Relaxed structures: amorphous SiO2/HfO2 with an oxide layer of 50% Pr and 50% Sc

Each slab has the added oxide between SiO2 below and HfO2 above. Learned potentials melted, quenched and relaxed it. DFT then relaxed only its middle, for up to 12 steps.

A slab (Hf24O108Pr4Sc4Si24), relaxed in r2SCAN:
164
Lattice="10.5 0 0 0 10.5 0 0 0 29" pbc="T T F"
O 4.816 9.271 5.24
O 5.303 1.534 5.366
O 2.946 6.941 5.463
O 7.318 10.379 5.451
O 1.127 8.597 5.554
O 5.71 4.229 5.667
Si 5.718 0.02 5.813
O 1.994 0.681 5.883
O 5.503 6.865 5.948
O 0.053 6.23 6.03
Si 4.252 7.87 5.956
Si 1.434 7.113 6.149
Si 5.011 2.874 6.248
O 3.381 3.003 6.214
O 7.854 5.862 6.166
O 9.991 10.393 6.157
O 0.699 2.908 6.323
O 8.59 2.023 6.441
Si 1.025 9.971 6.382
Si 8.499 0.38 6.463
Si 6.28 5.552 6.454
Si 2.096 2.129 6.639
Si 9.253 5.872 6.998
Si 9.8 2.844 7.17
O 5.594 0.103 7.437
O 3.852 8.416 7.422
O 9.397 4.352 7.537
O 5.571 2.79 7.793
O 1.685 7.072 7.768
O 1.512 9.627 7.912
O 8.112 10.235 7.906
O 6.005 5.307 8.055
O 2.183 1.842 8.244
O 9.069 6.907 8.261
Si 2.499 8.381 8.304
O 10.091 1.973 8.507
Si 6.66 10.375 8.618
Si 5.738 3.947 8.931
O 6.191 8.924 9.187
Si 0.988 1.774 9.343
O 6.698 0.917 9.812
O 4.357 4.215 9.785
Si 9.08 7.024 9.915
O 2.839 8.309 9.882
O 6.892 3.739 10.011
O 1.161 0.496 10.249
O 1.088 3.081 10.342
O 9.955 8.258 10.361
O 7.54 7.191 10.56
Si 6.407 8.316 10.631
O 9.604 5.685 10.735
Si 3.389 7.645 11.239
Si 7.262 0.681 11.323
Si 3.96 4.662 11.267
O 3.083 6.036 11.286
O 5.027 7.802 11.359
O 8.826 0.685 11.511
O 6.702 9.602 11.648
Pr 0.111 9.842 11.752
Si 1.517 3.187 11.873
Sc 6.951 3.625 11.931
O 3.11 3.496 12.002
O 6.49 1.757 12.221
O 5.308 4.964 12.173
Si 9.873 5.288 12.282
O 0.847 4.554 12.491
O 2.703 8.239 12.574
O 1.07 1.892 12.746
O 8.755 4.202 12.77
O 10.081 6.514 13.327
Pr 5.86 8.959 13.816
Si 5.496 5.348 13.877
O 8.254 9.056 13.862
Pr 1.978 6.501 14.018
O 6.484 4.066 14.142
O 6.297 6.744 14.098
O 10.277 0.186 14.274
Si 0.712 1.583 14.335
O 3.997 5.465 14.413
O 7.814 1.18 14.549
Si 8.723 10.351 14.726
Hf 8.381 3.394 14.834
O 10.314 2.783 14.884
O 2.069 1.205 15.046
Pr 9.109 7.199 15.433
O 5.128 10.344 15.505
O 0.967 7.662 15.702
O 8.684 4.976 15.956
O 8.397 9.786 16.231
Sc 3.516 1.141 16.345
Sc 6.58 1.078 16.294
O 7.857 2.651 16.591
O 5.087 2.382 16.784
Sc 1.23 8.5 17.598
O 9.677 7.623 17.706
O 2.495 2.199 17.79
O 3.313 7.677 17.804
O 3.318 10.284 17.838
O 6.569 5.159 17.927
O 6.636 7.948 17.942
O 6.545 0.003 18.042
Hf 8.449 4.04 17.956
O 10.317 5.057 18.058
O 10.295 10.06 18.135
O 3.178 4.769 18.17
Hf 5.055 3.802 18.325
Hf 4.843 8.92 18.339
Hf 8.386 9.166 18.31
O 9.916 2.598 18.486
Hf 1.3 3.676 18.589
O 7.029 2.879 18.995
O 1.321 7.479 19.334
Hf 3.004 1.046 19.512
Hf 3.13 6.38 19.458
Hf 6.656 6.479 19.527
Hf 10.065 6.476 19.514
Hf 10.33 0.957 19.582
O 4.658 2.288 19.625
Hf 6.419 1.184 19.676
O 4.869 7.565 19.811
O 8.373 7.736 19.838
O 8.377 0.103 19.926
O 8.387 5.122 19.895
O 1.421 2.321 20.044
O 4.977 5.072 20.017
O 4.816 10.25 20.002
O 1.411 5.079 20.08
O 1.473 10.284 20.067
O 3.144 0.987 21.681
O 6.64 0.983 21.682
O 10.144 0.982 21.687
O 3.146 6.237 21.689
O 6.642 6.233 21.691
O 10.141 6.233 21.691
O 3.139 3.71 21.883
O 6.64 3.709 21.883
O 10.145 3.706 21.882
O 3.14 8.961 21.886
O 6.643 8.956 21.881
O 10.141 8.957 21.878
Hf 1.391 4.822 22.176
Hf 4.89 4.823 22.176
Hf 8.393 4.823 22.174
Hf 1.39 10.073 22.168
Hf 4.893 10.071 22.169
Hf 8.391 10.072 22.168
Hf 3.141 2.234 23.268
Hf 6.639 2.236 23.266
Hf 10.142 2.236 23.269
Hf 3.141 7.487 23.273
Hf 6.642 7.485 23.273
Hf 10.142 7.489 23.27
O 1.399 0.941 23.641
O 4.893 0.941 23.64
O 8.384 0.944 23.638
O 1.398 6.194 23.645
O 8.393 6.193 23.647
O 1.389 3.381 23.701
O 4.887 3.381 23.697
O 8.393 3.383 23.694
O 4.892 6.19 23.651
O 1.387 8.634 23.695
O 4.893 8.631 23.694
O 8.392 8.634 23.694

A slab (Hf24O108Pr4Sc4Si24), relaxed in r2SCAN:
164
Lattice="10.5 0 0 0 10.5 0 0 0 29" pbc="T T F"
O 3.835 1.949 5.254
O 5.42 7.312 5.253
O 4.566 9.791 5.336
O 7.179 9.641 5.415
O 4.214 4.76 5.501
O 2.009 0.063 5.688
O 0.617 8.298 5.745
O 9.753 10.49 5.746
O 2.869 7.014 5.792
Si 5.799 8.831 5.819
Si 3.579 0.453 5.897
O 0.619 5.64 5.88
Si 4.319 6.324 5.996
O 7.817 1.751 6.104
Si 3.627 3.347 6.1
Si 8.202 0.136 6.226
Si 0.658 9.84 6.242
O 2.006 3.444 6.278
Si 1.352 7.005 6.34
O 9.778 3.491 6.388
Si 0.667 4.243 6.71
Si 8.435 2.931 7.088
O 5.976 8.555 7.412
O 3.978 0.544 7.475
O 4.425 3.103 7.496
O 7.401 4.099 7.611
O 4.625 6.351 7.599
O 8.092 10.269 7.821
O 0.725 9.852 7.851
O 1.272 7.04 7.974
Si 4.677 1.736 8.334
O 0.771 4.534 8.309
Si 5.634 7.336 8.425
O 8.822 2.155 8.455
O 6.238 1.427 8.658
Si 1.339 8.562 8.702
Si 7.788 0.97 8.869
O 6.863 6.361 8.875
Si 7.716 5.033 8.957
O 9.209 5.646 9.069
O 2.849 8.723 9.212
O 3.85 2.005 9.706
Si 0.057 4.964 9.663
O 5.08 7.729 9.912
O 0.329 8.425 9.955
O 7.84 0.417 10.393
O 7.515 4.287 10.414
O 4.449 10.135 10.44
O 10.065 3.745 10.642
O 0.941 5.94 10.6
Si 3.828 8.613 10.635
Si 4.288 1.123 10.982
Si 0.935 7.474 11.112
O 5.717 1.724 11.439
Si 8.66 3.742 11.467
O 2.418 8.018 11.522
Si 7.172 1.102 11.754
O 8.186 2.329 12.06
O 3.161 1.068 12.161
Pr 6.771 8.304 12.312
O 4.542 8.526 12.255
O 10.453 7.662 12.355
O 8.896 4.687 12.797
O 6.994 10.491 12.884
Si 3.176 1.863 13.585
Si 10.331 8.703 13.611
O 0.706 10.056 13.591
O 4.488 2.717 13.71
O 1.879 2.906 13.7
O 2.991 5.57 13.76
O 8.757 8.83 13.773
Pr 2.929 8.94 13.906
Si 9.55 4.307 14.264
Si 2.096 4.397 14.365
O 0.559 4.966 14.541
O 6.352 7.771 14.506
O 9.527 2.771 14.602
O 2.971 0.758 14.783
O 0.657 7.867 14.769
Pr 0.467 1.241 15.428
O 5.756 4.841 15.406
O 8.832 5.262 15.373
Sc 7.666 9.433 15.378
Sc 4.046 5.843 15.465
Pr 5.544 2.489 15.648
Sc 7.091 6.26 15.583
O 2.795 4.178 15.845
O 3.43 7.735 15.816
O 6.769 0.613 16.069
O 9.242 0.006 16.197
Hf 10.396 6.757 16.209
O 8.437 7.642 16.202
O 1.468 6.209 17.449
O 1.63 2.132 17.633
O 4.24 2.315 17.636
O 9.436 2.536 17.626
O 4.1 5.873 17.628
O 10.253 8.27 17.592
Hf 8.103 0.861 17.67
O 6.912 2.685 17.723
O 1.883 9.546 17.738
O 4.388 9.579 17.713
O 6.97 5.949 17.759
Hf 3.12 7.814 17.837
O 9.477 5.803 17.89
O 7.317 9.346 17.91
Sc 2.994 4.063 17.953
Hf 3.093 0.646 18.212
Hf 8.317 4.157 18.257
Hf 8.333 7.611 18.305
O 9.77 0.452 19.039
Hf 0.328 2.288 19.205
Hf 0.448 9.283 19.227
Hf 5.591 2.442 19.318
Hf 0.463 5.929 19.327
Hf 5.508 5.909 19.253
Hf 5.721 9.458 19.258
O 4.471 4.144 19.444
O 4.511 7.699 19.35
O 7.013 0.771 19.599
O 9.738 4.064 19.642
O 1.735 4.193 19.561
O 4.487 0.698 19.663
O 1.82 7.604 19.655
O 1.749 0.666 19.772
O 6.994 4.195 19.775
O 6.929 7.625 19.791
O 9.691 7.62 19.835
O 0.617 2.398 21.398
O 5.862 2.414 21.397
O 0.621 5.901 21.399
O 5.865 5.904 21.397
O 0.614 9.407 21.392
O 5.864 9.401 21.39
O 3.141 2.408 21.596
O 8.39 2.407 21.591
O 3.144 5.905 21.593
O 8.396 5.902 21.586
O 3.141 9.406 21.585
O 8.388 9.403 21.596
Hf 2.026 0.655 21.878
Hf 7.278 0.656 21.878
Hf 2.028 4.156 21.884
Hf 7.275 4.156 21.881
Hf 2.028 7.656 21.876
Hf 7.277 7.651 21.878
Hf 4.612 2.407 22.983
Hf 9.862 2.403 22.98
Hf 4.613 5.906 22.982
Hf 9.861 5.901 22.979
Hf 4.612 9.405 22.973
Hf 9.864 9.402 22.977
O 5.904 0.657 23.345
O 0.655 7.658 23.346
O 5.905 7.656 23.349
O 0.655 0.651 23.352
O 3.465 0.654 23.404
O 8.715 0.656 23.405
O 0.655 4.151 23.354
O 3.464 4.159 23.413
O 5.906 4.158 23.356
O 8.714 4.156 23.408
O 8.715 7.648 23.405
O 3.465 7.659 23.403

A slab (Hf24O108Pr4Sc4Si24), relaxed in r2SCAN:
164
Lattice="10.5 0 0 0 10.5 0 0 0 29" pbc="T T F"
O 3.696 0.195 5.277
O 1.957 2.213 5.315
O 0.95 10.071 5.364
O 6.264 9.827 5.478
Si 2.177 0.62 5.737
O 6.562 4.452 5.745
O 9.173 5.46 5.741
O 7.103 7.134 5.651
O 8.821 9.131 5.66
O 1.336 4.87 5.831
O 0.394 7.495 5.992
Si 5.102 0.3 6.134
O 3.919 3.954 6.09
Si 7.304 8.705 6.105
Si 10.387 9.056 6.148
Si 2.313 3.588 6.181
Si 7.601 5.665 6.188
O 5.554 1.892 6.254
Si 0.138 5.901 6.342
Si 5.445 3.518 6.548
O 2.238 0.575 7.346
O 4.855 10.169 7.618
O 2.057 3.175 7.729
O 6.982 8.707 7.719
O 10.259 9.547 7.691
O 7.612 5.646 7.81
O 0.058 5.784 7.956
O 5.776 3.847 8.138
Si 1.889 1.726 8.413
O 4.657 7.613 8.523
Si 5.565 8.991 8.484
O 0.335 1.472 8.81
Si 6.919 4.729 8.942
O 1.965 7.293 8.934
Si 10.296 10.442 9.019
Si 0.676 6.362 9.325
O 8.725 0.067 9.477
Si 3.412 7.563 9.595
O 2.892 1.628 9.677
O 7.903 3.785 9.807
O 6.123 9.671 9.828
O 6.062 5.597 10.035
O 10.055 7.285 10.067
O 1.107 5.075 10.204
O 4.128 3.886 10.255
O 0.688 9.833 10.251
O 3.586 8.926 10.433
Si 7.558 10.047 10.434
O 3.618 6.343 10.634
Si 3.37 2.619 10.849
Si 4.775 5.209 10.934
O 8.08 8.69 11.216
O 8.368 5.821 11.29
Si 9.015 7.276 11.307
Si 8.357 4.17 11.351
O 9.876 3.573 11.521
O 7.231 0.722 11.557
Si 0.848 4.234 11.581
O 2.056 3.081 11.72
O 4.492 1.932 11.83
Si 1.114 9.511 11.827
O 1.48 7.959 12.115
Si 3.796 9.235 12.051
Si 5.779 1.002 12.296
O 5.171 10.032 12.282
O 2.532 10.286 12.297
O 7.391 3.763 12.531
O 4.754 5.212 12.531
O 0.997 5.233 12.811
Sc 2.861 6.457 12.797
O 9.396 7.533 12.834
O 10.444 10.14 12.751
O 4.048 7.951 12.933
Sc 8.76 9.472 13.34
O 5.915 1.436 13.831
Pr 3.437 1.772 14.434
Pr 6.448 4.73 14.465
Pr 0.059 6.62 14.595
O 8.52 0.547 14.694
O 2.383 6.235 14.72
O 4.324 3.784 14.978
O 3.727 9.77 15.018
O 9.31 8.69 15.107
O 1.508 0.636 15.468
O 8.237 6.292 15.487
Hf 6.735 0.936 15.653
O 1.274 8.537 15.747
O 5.045 6.219 15.771
Si 2.336 9.765 15.769
Sc 10.076 10.498 15.818
O 7.465 2.856 15.998
Hf 3.351 5.148 16.023
O 4.834 1.45 16.222
O 6.877 9.387 16.218
O 1.759 3.768 16.339
Hf 8.307 7.842 16.704
Pr 4.838 8.286 16.728
O 2.701 9.614 17.391
O 9.954 1.455 17.485
O 10.125 6.793 17.529
O 9.93 9.358 17.539
O 2.75 6.784 17.55
O 6.769 1.168 17.766
O 6.717 7.156 17.778
Sc 4.845 2.543 17.892
Hf 8.152 2.737 17.895
Hf 1.101 2.832 17.932
Hf 1.16 8.171 17.913
O 2.895 1.812 17.976
O 4.035 4.445 18.037
O 9.678 4 18.148
O 6.668 3.933 18.544
O 4.781 9.549 18.949
Hf 9.896 0.134 19.24
Hf 3.003 0.246 19.203
O 1.411 4.37 19.224
Hf 10.144 5.604 19.207
Hf 3 5.659 19.221
Hf 6.5 5.802 19.179
O 1.232 9.54 19.411
O 8.183 9.506 19.402
Hf 6.494 10.485 19.359
O 1.103 1.545 19.71
O 4.809 1.526 19.715
O 8.359 1.634 19.714
O 8.334 6.385 19.738
O 4.746 6.62 19.747
O 1.243 6.888 19.674
O 3.008 0.348 21.369
O 6.513 0.348 21.369
O 10.011 0.347 21.37
O 3.016 5.598 21.369
O 6.517 5.598 21.366
O 10.013 5.597 21.368
O 3.017 2.875 21.569
O 6.519 2.876 21.566
O 10.016 2.876 21.567
O 3.016 8.127 21.563
O 6.514 8.126 21.561
O 10.016 8.125 21.563
Hf 4.765 7.014 21.849
Hf 8.265 7.013 21.848
Hf 1.265 1.763 21.855
Hf 4.768 1.765 21.854
Hf 8.266 1.763 21.855
Hf 1.266 7.014 21.851
Hf 3.017 4.349 22.956
Hf 10.016 4.349 22.955
Hf 6.519 4.353 22.953
Hf 3.014 9.601 22.954
Hf 6.514 9.598 22.953
Hf 10.014 9.6 22.953
O 1.263 0.395 23.328
O 4.762 0.396 23.325
O 8.264 0.396 23.33
O 1.266 5.645 23.324
O 4.768 5.646 23.323
O 8.265 5.649 23.326
O 1.265 3.203 23.383
O 4.769 3.206 23.38
O 8.267 3.206 23.38
O 1.264 8.454 23.376
O 4.765 8.454 23.377
O 8.263 8.455 23.373

A slab (Hf24O108Pr4Sc4Si24), relaxed in r2SCAN:
164
Lattice="10.5 0 0 0 10.5 0 0 0 29" pbc="T T F"
O 8.274 3.358 5.132
O 6.327 1.685 5.213
O 5.627 4.313 5.447
O 10.084 5.055 5.541
O 4.597 10.316 5.573
O 1.891 0.118 5.672
Si 6.782 3.162 5.703
O 0.167 2.249 5.846
Si 9.652 3.538 5.987
O 1.067 7.062 5.994
O 9.02 7.674 6.013
O 9.786 10.264 5.973
Si 5.993 0.391 6.141
O 7.184 9.766 6.075
O 3.271 8.268 6.213
O 3.303 5.57 6.288
Si 3.222 9.884 6.293
Si 0.534 0.724 6.375
Si 10.114 6.482 6.351
Si 8.67 9.215 6.503
Si 4.653 4.762 6.713
Si 2.508 6.942 6.705
O 6.888 3.154 7.332
O 4.352 3.371 7.549
O 9.363 3.619 7.571
O 5.704 0.952 7.665
O 5.41 5.811 7.679
O 3.261 10.345 7.845
O 9.987 6.098 7.943
O 0.81 0.624 8.005
Si 5.638 2.513 8.138
O 8.748 9.251 8.125
O 2.224 7.022 8.298
Si 9.175 4.836 8.61
O 6.569 7.898 8.623
Si 2.168 0.381 8.895
O 7.698 5.417 8.873
Si 6.348 6.304 8.878
O 2.505 4.652 9.223
Si 7.843 8.723 9.376
O 2.446 1.912 9.551
Si 2.424 6.241 9.647
O 5.868 2.806 9.698
O 9.757 4.361 10.044
Si 2.536 3.375 10.219
O 5.633 5.511 10.153
O 1.977 9.874 10.153
O 7.261 10.013 10.176
O 8.639 7.8 10.413
O 3.628 6.901 10.455
O 1.077 6.362 10.554
Si 5.434 3.999 10.733
O 3.884 3.544 11.095
Si 0.233 5.113 11.108
O 1.34 3.824 11.358
Si 7.147 10.433 11.742
Si 1.952 9.593 11.788
O 5.521 0.134 11.994
O 7.961 1.241 12.133
O 6.269 4.002 12.089
Si 3.896 7.129 12.065
O 9.857 5.648 12.323
Sc 9.416 7.965 12.26
O 2.861 8.351 12.325
O 0.446 9.342 12.314
O 2.832 0.383 12.37
O 5.415 7.474 12.561
Pr 8.514 3.321 12.741
O 7.641 9.204 12.728
O 3.657 5.715 12.826
Si 4.33 0.479 13.001
O 4.423 2.039 13.535
Sc 5.823 5.546 13.476
Pr 2.234 3.912 13.68
O 10.485 3.618 14.05
O 7.593 4.884 14.163
O 9.266 7.714 14.237
Sc 6.307 8.689 14.283
O 4.527 10.031 14.338
O 1.566 5.868 14.662
O 1.396 0.583 14.936
O 4.707 4.204 14.864
Si 4.985 2.595 14.989
Pr 9.602 5.518 15.092
O 5.867 6.886 15.112
O 6.512 2.252 15.339
Pr 9.978 9.692 15.277
O 2.095 8.539 15.388
O 7.375 9.937 15.605
Si 1.864 6.991 15.764
Hf 2.902 10.377 15.752
O 3.906 1.892 15.998
O 9.389 1.415 16.252
Sc 5.045 5.618 16.413
O 0.416 7 16.563
Hf 7.397 1.067 16.681
O 3.157 6.479 16.66
O 2.399 0.538 17.582
O 9.38 4.034 17.591
O 4.888 3.897 17.677
O 4.732 9.12 17.699
O 9.411 9.345 17.69
Hf 10.29 2.282 17.868
O 5.719 1.136 18.027
O 1.825 3.191 17.959
Hf 3.723 2.178 18.119
O 5.477 6.41 18.202
O 1.852 8.457 18.254
Hf 3.681 7.572 18.407
Hf 10.323 7.617 18.39
O 8.419 1.437 18.569
O 8.604 6.639 18.651
O 0.328 0.86 19.294
O 0.49 5.958 19.33
Hf 5.312 10.129 19.332
Hf 5.246 4.835 19.431
Hf 8.974 4.878 19.385
Hf 1.941 10.146 19.422
Hf 1.848 4.551 19.526
Hf 8.993 10.254 19.47
O 3.38 5.934 19.573
O 3.649 0.851 19.683
O 7.122 4.104 19.848
O 7.155 9.4 19.827
O 3.697 3.454 19.927
O 0.052 3.506 19.962
O 3.72 8.817 20.03
O 0.069 8.888 20.019
O 1.891 4.826 21.616
O 5.392 4.831 21.618
O 8.883 4.831 21.619
O 1.891 10.075 21.612
O 5.392 10.079 21.613
O 8.882 10.08 21.613
O 1.894 2.3 21.807
O 5.396 2.302 21.813
O 8.893 2.304 21.811
O 1.893 7.549 21.809
O 5.393 7.552 21.813
O 8.892 7.552 21.811
Hf 0.144 3.415 22.099
Hf 3.644 3.416 22.099
Hf 7.143 3.42 22.102
Hf 0.144 8.664 22.095
Hf 3.645 8.665 22.096
Hf 7.143 8.669 22.099
Hf 1.894 0.828 23.195
Hf 5.394 0.829 23.198
Hf 8.892 0.83 23.197
Hf 1.893 6.079 23.199
Hf 5.394 6.08 23.203
Hf 8.892 6.081 23.202
O 0.145 1.975 23.624
O 3.643 1.975 23.625
O 7.145 1.977 23.625
O 0.142 4.785 23.57
O 3.643 4.784 23.572
O 7.141 4.787 23.58
O 0.144 7.227 23.625
O 3.643 7.227 23.626
O 7.145 7.228 23.627
O 0.141 10.034 23.564
O 3.643 10.034 23.567
O 7.142 10.036 23.575

A slab (Hf24O108Pr4Sc4Si24), relaxed in r2SCAN:
164
Lattice="10.5 0 0 0 10.5 0 0 0 29" pbc="T T F"
O 10.432 10.447 5.027
O 2.629 0.649 5.127
O 0.204 5.222 5.125
O 7.85 9.579 5.15
O 2.8 4.302 5.244
O 0.784 2.546 5.305
O 8.093 5.905 5.316
O 5.471 4.987 5.356
O 6.049 7.687 5.509
O 9.876 7.841 5.478
O 5.212 10.276 5.524
Si 1.084 0.961 5.608
Si 1.238 4.073 5.706
Si 9.383 9.387 5.72
O 4.524 2.376 5.84
Si 6.55 6.152 5.823
Si 9.622 6.257 5.825
Si 4.257 4.004 5.939
Si 6.425 9.243 5.907
Si 4.026 0.804 5.996
O 1.032 0.646 7.196
O 1.184 4.244 7.318
O 9.28 9.691 7.325
O 6.723 6.075 7.417
O 9.85 6.064 7.444
O 3.598 0.367 7.529
O 4.113 4.438 7.497
O 6.734 9.429 7.51
Si 2.177 0.593 8.318
Si 0.467 5.274 8.338
Si 8.024 10.09 8.273
O 7.815 1.216 8.364
O 5.628 2.714 8.643
Si 4.678 3.99 8.941
O 1.619 6.212 8.944
Si 6.631 6.233 9.001
O 2.024 1.906 9.224
O 2.015 9.819 9.305
Si 6.924 2.078 9.428
O 6.109 7.673 9.488
O 10.254 4.538 9.571
O 5.579 5.155 9.583
O 8.073 5.938 9.644
O 8.272 9.622 9.797
O 7.948 3.29 9.922
O 3.512 3.774 10.062
O 3.575 7.401 10.072
Si 8.776 4.617 10.243
Si 2.184 6.688 10.374
Si 2.716 2.455 10.576
Si 5.008 7.892 10.632
O 6.563 1.417 10.814
Si 1.403 9.494 10.753
O 1.137 7.888 10.851
O 3.87 1.42 11.038
O 4.966 9.455 11.033
O 0.016 10.201 11.052
Si 8.972 9.587 11.288
O 1.937 5.691 11.603
O 1.613 2.56 11.747
O 9.07 8.033 11.687
Si 4.091 0.047 11.819
O 9.01 4.796 11.821
O 5.32 6.944 11.893
O 2.53 9.877 11.905
Sc 10.194 6.512 11.979
O 8.447 0.059 12.461
Pr 7.836 2.28 12.525
Si 1.087 2.396 13.307
O 4.46 0.231 13.383
Si 4.899 7.064 13.449
O 9.981 2.271 13.516
O 3.422 7.714 13.643
Sc 2.29 5.621 13.686
O 0.514 6.45 13.728
O 4.728 5.532 14.023
O 1.579 1.046 14.098
O 1.709 3.679 14.1
O 6.113 7.899 14.083
Sc 2.607 9.667 14.168
O 8.92 8.529 14.362
O 6.848 1.821 14.549
Si 7.438 8.231 14.931
Pr 9.673 0.189 14.992
Hf 5.218 1.033 15.24
O 1.088 9.201 15.363
O 4.24 2.759 15.5
O 2.626 5.681 15.743
O 7.764 6.803 15.731
Pr 10.294 7.138 15.747
O 7.025 9.616 15.707
O 3.523 10.238 15.834
Hf 4.453 4.817 15.91
Pr 1.912 2.764 16.489
O 0.594 0.837 17.059
O 5.025 6.394 17.129
O 9.296 8.864 17.123
O 8.549 1.113 17.24
O 6.048 4.226 17.194
O 5.91 0.947 17.279
O 0.627 4.648 17.262
Hf 2.076 9.867 17.289
O 8.453 4.282 17.435
Hf 7.232 6.025 17.498
O 1.284 7.864 17.581
O 3.366 4.178 17.713
Hf 7.494 9.816 17.746
Hf 7.312 2.646 17.858
Sc 2.135 5.945 17.861
O 2.984 1.236 18.038
O 6.742 7.989 17.966
O 3.737 9.333 18.425
O 8.992 6.463 18.492
Hf 4.9 7.799 18.819
Hf 4.65 0.881 18.949
Hf 10.028 1.037 18.891
Hf 9.953 4.473 18.873
Hf 10.13 8.152 18.872
Hf 4.815 4.611 19.025
O 5.653 2.67 19.185
O 3.593 6.3 19.242
O 8.667 2.609 19.312
O 0.747 2.731 19.325
O 0.918 9.844 19.308
O 8.823 9.854 19.33
O 0.77 6.136 19.403
O 6.073 9.924 19.402
O 6.333 5.956 19.465
O 4.93 7.977 20.875
O 10.127 4.526 21.014
O 4.854 4.572 21.045
O 10.129 7.954 21.043
O 10.191 0.919 21.096
O 2.15 7.979 21.123
O 4.962 1.014 21.18
O 2.228 4.518 21.182
O 2.168 0.862 21.269
Hf 1.327 2.725 21.41
Hf 1.121 6.18 21.429
Hf 6.154 9.674 21.416
O 7.423 4.218 21.472
Hf 1.039 9.676 21.493
Hf 6.364 6.045 21.6
O 7.398 8.07 21.643
O 7.473 0.586 22.068
Hf 3.638 7.952 22.538
Hf 6.275 2.523 22.558
Hf 9.002 4.404 22.656
Hf 3.757 4.653 22.692
Hf 9.06 7.745 22.694
Hf 3.689 0.766 22.79
Hf 9.235 1.066 22.789
O 2.914 2.73 22.861
O 10.498 2.729 22.936
O 10.307 6.156 22.998
O 2.494 6.27 23.027
O 4.986 6.482 22.974
O 4.933 9.489 22.986
O 7.867 6.096 23.117
O 2.383 9.613 23.099
O 9.906 9.641 23.142
O 8.085 2.676 23.498
O 5.446 4.009 23.478
O 5.215 1.456 23.798

A slab (Hf24O108Pr4Sc4Si24), relaxed in r2SCAN:
164
Lattice="10.5 0 0 0 10.5 0 0 0 29" pbc="T T F"
O 8.019 7.15 5.143
O 6.321 9.27 5.249
O 5.318 6.712 5.395
O 4.869 4.063 5.536
O 8.17 0.663 5.599
Si 6.573 7.713 5.721
O 5.598 1.404 5.771
O 0.346 6.641 5.791
O 3.066 2.214 5.949
Si 6.651 0.181 6.036
O 2.818 5.676 6.042
Si 4.449 5.534 6.136
O 0.367 1.914 6.187
Si 9.285 6.987 6.182
Si 4.62 2.615 6.269
O 8.524 3.012 6.368
Si 9.27 1.555 6.464
O 1.88 10.378 6.514
Si 1.857 1.486 6.746
Si 1.638 6.504 6.792
O 9.398 8.479 6.834
O 8.886 5.684 7.064
O 2.342 7.92 7.112
O 6.735 7.722 7.341
Si 8.494 4.187 7.481
O 6.513 10.289 7.634
O 4.791 5.529 7.731
Si 1.972 9.331 7.747
O 9.37 0.597 7.787
O 4.869 2.918 7.87
Si 9.541 9.507 8.09
O 7.057 4.287 8.181
O 2.27 1.735 8.334
O 1.124 5.967 8.259
O 9.59 3.572 8.509
Si 5.484 4.293 8.526
Si 6.81 8.898 8.451
O 0.569 9.319 8.584
O 3.149 9.835 8.739
O 8.339 9.042 9.067
Si 2.796 0.754 9.545
O 5.875 8.594 9.706
Si 1.18 6.21 9.851
Si 9.822 3.839 10.122
O 5.152 4.051 10.103
O 1.683 7.724 10.243
O 3.98 1.588 10.274
O 10.237 5.494 10.35
O 2.309 5.245 10.493
O 0.737 3.122 10.619
O 1.831 0.038 10.684
O 8.594 3.213 10.946
Si 4.558 2.881 11.094
Si 2.33 9.009 11.102
Si 5.587 9.34 11.127
O 3.941 9.246 11.217
O 6.444 0.197 11.252
Si 1.773 4.039 11.455
Sc 7.456 1.852 11.945
O 3.234 3.419 11.928
O 5.601 2.55 12.278
O 5.976 8.407 12.418
O 1.811 8.591 12.57
O 1.253 4.62 12.844
O 8.384 1.967 13.756
Sc 3.196 4.883 13.782
O 5.086 5.458 13.834
Si 5.529 8.685 13.942
O 0.587 1.649 13.998
Si 2.364 8.146 14.018
O 9.305 10.019 14.145
O 7.809 5.346 14.175
Pr 10.177 5.916 14.179
O 3.931 8.579 14.19
O 2.182 6.568 14.303
Si 9.646 1.061 14.376
O 6.004 10.069 14.597
Si 6.369 5.904 14.682
O 6.405 7.575 14.803
Pr 4.517 1.535 14.949
O 2.996 3.4 14.981
O 1.48 8.934 15.08
O 10.277 4.141 15.474
Sc 1.19 2.651 15.584
Pr 8.031 3.486 15.794
Pr 8.071 9.209 15.807
O 9.568 7.2 16.028
O 9.579 1.381 16.059
O 6.266 1.911 16.226
O 6.267 5.437 16.237
O 2.655 0.984 16.251
Sc 2.215 9.465 16.721
O 3.696 8.3 17.606
O 0.995 2.623 17.81
O 7.822 7.802 17.831
O 8.174 5.227 17.948
O 1.064 7.997 17.859
O 7.953 10.478 17.903
O 0.968 0.052 18.033
O 4.497 0.225 18.036
O 8.055 2.56 18.031
O 4.392 2.728 17.969
O 0.995 5.469 18.005
Hf 9.758 6.712 17.954
Hf 6.369 6.358 18.108
Hf 9.748 1.356 18.236
Hf 6.165 1.505 18.234
O 4.397 5.642 18.175
Hf 2.764 1.507 18.338
Hf 2.641 6.715 18.44
O 5.976 8.05 19.384
Hf 0.935 4.053 19.495
Hf 4.434 4.064 19.512
O 9.637 8.087 19.527
Hf 7.812 9.175 19.462
Hf 4.37 9.276 19.453
Hf 8.082 3.964 19.569
Hf 0.859 9.21 19.578
O 9.817 2.79 19.728
O 6.205 2.909 19.703
O 2.671 2.929 19.784
O 6.238 0.088 19.936
O 9.671 0.105 19.921
O 2.691 0.156 19.932
O 6.344 5.375 19.888
O 2.654 8.081 19.929
O 9.733 5.348 19.973
O 2.663 5.387 20.017
O 0.953 4.224 21.633
O 4.449 4.226 21.635
O 7.958 4.228 21.635
O 0.949 9.475 21.628
O 4.458 9.476 21.629
O 7.953 9.478 21.628
O 0.957 1.503 21.816
O 4.452 1.504 21.821
O 7.954 1.503 21.821
O 0.954 6.75 21.826
O 4.453 6.752 21.823
O 7.952 6.752 21.824
Hf 2.703 0.386 22.107
Hf 6.203 0.387 22.109
Hf 9.705 0.384 22.108
Hf 2.703 5.633 22.118
Hf 6.202 5.636 22.115
Hf 9.703 5.633 22.118
Hf 0.956 2.968 23.214
Hf 4.452 2.969 23.216
Hf 7.956 2.969 23.214
Hf 0.953 8.219 23.212
Hf 4.454 8.22 23.212
Hf 7.953 8.223 23.213
O 2.703 1.816 23.641
O 6.203 1.822 23.637
O 9.707 1.819 23.634
O 2.699 4.259 23.592
O 6.204 4.262 23.586
O 9.708 4.262 23.592
O 2.706 7.07 23.644
O 6.202 7.073 23.641
O 9.701 7.072 23.641
O 2.701 9.51 23.575
O 6.205 9.515 23.584
O 9.702 9.513 23.583
